Relaxed crystal structures

CuMg2CoN2 (Pmmm), relaxed in r2SCAN:
{"group": "Pmmm", "cell": {"a": 3.451, "b": 3.613, "c": 5.917}, "sites": [["Mg", "2q", 0, 0, 0.2462], ["Cu", "1f", 0.5, 0.5, 0], ["Co", "1h", 0.5, 0.5, 0.5], ["N", "1b", 0.5, 0, 0], ["N", "1g", 0, 0.5, 0.5]]}

Ca2AgCoN2 (Pmmm), relaxed in r2SCAN:
{"group": "Pmmm", "cell": {"a": 3.513, "b": 4.108, "c": 6.709}, "sites": [["Ca", "2q", 0, 0, 0.2504], ["Ag", "1f", 0.5, 0.5, 0], ["Co", "1h", 0.5, 0.5, 0.5], ["N", "1b", 0.5, 0, 0], ["N", "1g", 0, 0.5, 0.5]]}

Sr2AgCoN2 (Pmmm), relaxed in r2SCAN:
{"group": "Pmmm", "cell": {"a": 3.578, "b": 4.169, "c": 7.351}, "sites": [["Sr", "2q", 0, 0, 0.2527], ["Ag", "1f", 0.5, 0.5, 0], ["Co", "1h", 0.5, 0.5, 0.5], ["N", "1b", 0.5, 0, 0], ["N", "1g", 0, 0.5, 0.5]]}

Ba2AgCoN2 (Pmmm), relaxed in r2SCAN:
{"group": "Pmmm", "cell": {"a": 3.618, "b": 4.255, "c": 8.023}, "sites": [["Ba", "2q", 0, 0, 0.254], ["Ag", "1f", 0.5, 0.5, 0], ["Co", "1h", 0.5, 0.5, 0.5], ["N", "1b", 0.5, 0, 0], ["N", "1g", 0, 0.5, 0.5]]}
